Relaxed structures: Fm-3m MgO(100) on P42/mnm FeGa3(001)

4 cells of MgO(100) on 1 of FeGa3(001), with [01-1] along [100]; the film is strained by +4.2% and +4.2% in the plane and −2.0% along its normal. The learned potential PET-MAD placed the film on the substrate, for up to three pairs of terminations. DFT then relaxed up to 6 Å on each side of the interface, with the rest of the substrate held and the rest of the film rigid, and the same atoms of each slab alone.

The interface (14 Fe, 42 Ga, 36 Mg and 36 O atoms), relaxed in r2SCAN+rVV10:
128
Lattice="6.1677 0 0 0 6.1677 0 0 0 53.76" pbc="T T F"
Ga 5.197 1.046 6.601
Ga 4.296 3.467 6.704
Ga 2.995 6.121 7.737
Ga 0.485 3.198 7.783
Fe 5.194 5.211 7.922
Fe 0.89 0.898 8.061
Ga 5.188 0.991 9.508
Ga 0.973 5.196 9.498
Ga 2.158 2.087 9.629
Ga 4.057 4.047 9.627
Fe 4.046 2.122 11.196
Ga 0.004 3.089 11.171
Fe 2.128 4.041 11.204
Ga 3.091 6.158 11.178
Ga 2.126 2.126 12.73
Ga 4.042 4.042 12.73
Ga 5.21 0.958 12.899
Ga 0.958 5.21 12.899
Ga 3.084 0 14.43
Fe 0.966 0.966 14.43
Ga 0 3.084 14.43
Fe 5.202 5.202 14.43
Ga 5.21 0.958 15.96
Ga 0.958 5.21 15.96
Ga 2.126 2.126 16.13
Ga 4.042 4.042 16.13
Ga 3.084 0 17.66
Fe 4.05 2.118 17.66
Ga 0 3.084 17.66
Fe 2.118 4.05 17.66
Ga 2.126 2.126 19.191
Ga 4.042 4.042 19.191
Ga 5.21 0.958 19.36
Ga 0.958 5.21 19.36
Ga 3.084 0 20.891
Fe 0.966 0.966 20.891
Ga 0 3.084 20.891
Fe 5.202 5.202 20.891
Ga 5.21 0.958 22.421
Ga 0.958 5.21 22.421
Ga 2.126 2.126 22.591
Ga 4.042 4.042 22.591
Ga 3.069 0.002 24.13
Fe 4.048 2.131 24.116
Ga 0.006 3.107 24.122
Fe 2.13 4.048 24.119
Ga 2.118 2.122 25.666
Ga 4.087 4.023 25.687
Ga 5.16 0.969 25.754
Ga 0.989 5.194 25.838
Fe 5.289 5.346 27.273
Fe 0.907 0.962 27.354
Ga 0.042 3.195 27.483
Ga 2.998 5.706 27.458
Ga 5.113 1.138 28.689
Ga 2.648 1.749 28.669
O 2.319 1.256 30.725
Mg 0.807 5.811 30.665
Mg 3.892 5.755 30.749
O 5.435 1.222 30.754
Mg 0.803 2.837 30.778
Mg 3.944 2.875 30.786
O 2.354 4.317 30.778
O 5.453 4.305 30.822
Mg 2.35 1.241 32.802
Mg 5.439 1.228 32.816
O 0.814 2.773 32.824
O 3.896 2.775 32.822
Mg 2.344 4.335 32.823
Mg 5.455 4.337 32.837
O 0.816 5.878 32.806
O 3.889 5.874 32.81
O 2.355 1.245 34.872
O 5.438 1.243 34.873
Mg 0.815 2.782 34.871
Mg 3.895 2.785 34.867
O 2.354 4.331 34.872
O 5.439 4.332 34.874
Mg 0.816 5.878 34.868
Mg 3.893 5.875 34.869
Mg 2.355 1.247 36.925
Mg 5.438 1.247 36.925
O 0.813 2.789 36.925
O 3.897 2.789 36.925
Mg 2.355 4.331 36.925
Mg 5.438 4.331 36.925
O 0.813 5.873 36.925
O 3.897 5.873 36.925
O 2.355 1.247 38.975
O 5.438 1.247 38.975
Mg 0.813 2.789 38.975
Mg 3.897 2.789 38.975
O 2.355 4.331 38.975
O 5.438 4.331 38.975
Mg 0.813 5.873 38.975
Mg 3.897 5.873 38.975
Mg 2.355 1.247 41.026
Mg 5.438 1.247 41.026
O 0.813 2.789 41.026
O 3.897 2.789 41.026
Mg 2.355 4.331 41.026
Mg 5.438 4.331 41.026
O 0.813 5.873 41.026
O 3.897 5.873 41.026
O 2.353 1.246 43.067
O 5.437 1.246 43.067
Mg 0.808 2.789 43.08
Mg 3.892 2.789 43.08
O 2.353 4.33 43.067
O 5.437 4.33 43.067
Mg 0.808 5.873 43.08
Mg 3.892 5.873 43.08
Mg 2.355 1.249 45.135
Mg 5.438 1.249 45.135
O 0.809 2.788 45.117
O 3.893 2.788 45.117
Mg 2.355 4.333 45.135
Mg 5.438 4.333 45.135
O 0.809 5.872 45.117
O 3.893 5.872 45.117
O 2.353 1.246 47.202
O 5.437 1.246 47.202
Mg 0.811 2.789 47.176
Mg 3.895 2.789 47.176
O 2.353 4.33 47.202
O 5.437 4.33 47.202
Mg 0.811 5.873 47.176
Mg 3.895 5.873 47.176

The strained slab of Fm-3m MgO(100) alone (36 Mg and 36 O atoms), relaxed in r2SCAN+rVV10:
72
Lattice="6.1677 0 0 0 6.1677 0 0 0 30.24" pbc="T T F"
O 2.357 1.29 6.882
O 5.441 1.29 6.882
Mg 0.815 2.832 6.93
Mg 3.899 2.832 6.93
O 2.357 4.373 6.882
O 5.441 4.373 6.882
Mg 0.815 5.915 6.93
Mg 3.899 5.915 6.93
Mg 2.357 1.29 8.958
Mg 5.441 1.29 8.958
O 0.816 2.832 8.966
O 3.899 2.832 8.966
Mg 2.357 4.373 8.958
Mg 5.441 4.373 8.958
O 0.816 5.915 8.966
O 3.899 5.915 8.966
O 2.358 1.29 11.015
O 5.442 1.29 11.015
Mg 0.816 2.832 11.018
Mg 3.9 2.832 11.018
O 2.358 4.373 11.015
O 5.442 4.373 11.015
Mg 0.816 5.915 11.018
Mg 3.9 5.915 11.018
Mg 2.358 1.29 13.07
Mg 5.442 1.29 13.07
O 0.816 2.832 13.07
O 3.9 2.832 13.07
Mg 2.358 4.373 13.07
Mg 5.442 4.373 13.07
O 0.816 5.915 13.07
O 3.9 5.915 13.07
O 2.358 1.29 15.12
O 5.442 1.29 15.12
Mg 0.816 2.832 15.12
Mg 3.9 2.832 15.12
O 2.358 4.373 15.12
O 5.442 4.373 15.12
Mg 0.816 5.915 15.12
Mg 3.9 5.915 15.12
Mg 2.358 1.29 17.171
Mg 5.442 1.29 17.171
O 0.816 2.832 17.171
O 3.9 2.832 17.171
Mg 2.358 4.373 17.171
Mg 5.442 4.373 17.171
O 0.816 5.915 17.171
O 3.9 5.915 17.171
O 2.357 1.289 19.212
O 5.441 1.289 19.212
Mg 0.812 2.831 19.225
Mg 3.896 2.831 19.225
O 2.357 4.372 19.212
O 5.441 4.372 19.212
Mg 0.812 5.915 19.225
Mg 3.896 5.915 19.225
Mg 2.358 1.291 21.28
Mg 5.442 1.291 21.28
O 0.813 2.83 21.262
O 3.897 2.83 21.262
Mg 2.358 4.375 21.28
Mg 5.442 4.375 21.28
O 0.813 5.914 21.262
O 3.897 5.914 21.262
O 2.357 1.289 23.347
O 5.441 1.289 23.347
Mg 0.815 2.832 23.322
Mg 3.898 2.832 23.322
O 2.357 4.373 23.347
O 5.441 4.373 23.347
Mg 0.815 5.915 23.322
Mg 3.898 5.915 23.322

The interface (14 Fe, 42 Ga, 36 Mg and 36 O atoms), relaxed in r2SCAN+rVV10:
128
Lattice="6.1677 0 0 0 6.1677 0 0 0 56" pbc="T T F"
Ga 2.208 2.197 7.55
Ga 3.964 3.948 7.554
Ga 0.009 3.088 8.723
Ga 3.071 6.151 8.732
Fe 0.884 0.885 8.936
Fe 5.279 5.283 8.932
Ga 5.145 1.02 10.406
Ga 1.008 5.152 10.421
Ga 2.113 2.107 10.586
Ga 4.065 4.058 10.592
Fe 4.043 2.126 12.144
Ga 0.001 3.076 12.139
Fe 2.124 4.043 12.146
Ga 3.086 6.166 12.138
Ga 2.126 2.126 13.68
Ga 4.042 4.042 13.68
Ga 5.21 0.958 13.85
Ga 0.958 5.21 13.85
Ga 3.084 0 15.38
Fe 0.966 0.966 15.38
Ga 0 3.084 15.38
Fe 5.202 5.202 15.38
Ga 5.21 0.958 16.911
Ga 0.958 5.21 16.911
Ga 2.126 2.126 17.08
Ga 4.042 4.042 17.08
Ga 3.084 0 18.611
Fe 4.05 2.118 18.611
Ga 0 3.084 18.611
Fe 2.118 4.05 18.611
Ga 2.126 2.126 20.141
Ga 4.042 4.042 20.141
Ga 5.21 0.958 20.311
Ga 0.958 5.21 20.311
Ga 3.084 0 21.841
Fe 0.966 0.966 21.841
Ga 0 3.084 21.841
Fe 5.202 5.202 21.841
Ga 5.21 0.958 23.372
Ga 0.958 5.21 23.372
Ga 2.126 2.126 23.541
Ga 4.042 4.042 23.541
Ga 3.083 0.002 25.072
Fe 4.045 2.123 25.073
Ga 0.003 3.083 25.072
Fe 2.124 4.045 25.073
Ga 2.103 2.103 26.628
Ga 4.069 4.068 26.575
Ga 5.127 1.062 26.846
Ga 1.063 5.126 26.846
Fe 0.844 0.843 28.285
Fe 5.283 5.282 28.271
Ga 3.118 0.127 28.57
Ga 0.13 3.117 28.572
Ga 3.853 3.851 29.375
Ga 2.104 2.101 29.92
O 1.894 1.886 31.913
Mg 0.299 0.291 31.979
Mg 3.476 0.27 32.045
Mg 0.278 3.469 32.046
O 4.972 1.866 32.07
Mg 3.454 3.446 32.113
O 4.955 4.948 32.089
O 1.873 4.965 32.07
O 0.351 0.344 34.092
O 3.41 0.342 34.102
Mg 1.874 1.867 34.107
Mg 4.975 1.861 34.1
O 0.35 3.403 34.102
O 3.408 3.4 34.12
Mg 1.869 4.967 34.1
Mg 4.972 4.964 34.127
Mg 0.342 0.334 36.162
Mg 3.418 0.334 36.16
O 1.878 1.87 36.163
O 4.966 1.87 36.16
Mg 0.341 3.41 36.16
Mg 3.418 3.41 36.162
O 1.878 4.958 36.16
O 4.965 4.957 36.158
O 0.338 0.33 38.214
O 3.422 0.33 38.214
Mg 1.88 1.872 38.214
Mg 4.963 1.872 38.214
O 0.338 3.414 38.214
O 3.422 3.414 38.214
Mg 1.88 4.955 38.214
Mg 4.963 4.955 38.214
Mg 0.338 0.33 40.265
Mg 3.422 0.33 40.265
O 1.88 1.872 40.265
O 4.963 1.872 40.265
Mg 0.338 3.414 40.265
Mg 3.422 3.414 40.265
O 1.88 4.955 40.265
O 4.963 4.955 40.265
O 0.338 0.33 42.315
O 3.422 0.33 42.315
Mg 1.88 1.872 42.315
Mg 4.963 1.872 42.315
O 0.338 3.414 42.315
O 3.422 3.414 42.315
Mg 1.88 4.955 42.315
Mg 4.963 4.955 42.315
Mg 0.333 0.33 44.37
Mg 3.417 0.33 44.37
O 1.878 1.871 44.356
O 4.962 1.871 44.356
Mg 0.333 3.414 44.37
Mg 3.417 3.414 44.37
O 1.878 4.955 44.356
O 4.962 4.955 44.356
O 0.335 0.329 46.407
O 3.418 0.329 46.407
Mg 1.879 1.873 46.425
Mg 4.963 1.873 46.425
O 0.335 3.412 46.407
O 3.418 3.412 46.407
Mg 1.879 4.957 46.425
Mg 4.963 4.957 46.425
Mg 0.336 0.33 48.466
Mg 3.42 0.33 48.466
O 1.878 1.871 48.492
O 4.962 1.871 48.492
Mg 0.336 3.414 48.466
Mg 3.42 3.414 48.466
O 1.878 4.955 48.492
O 4.962 4.955 48.492
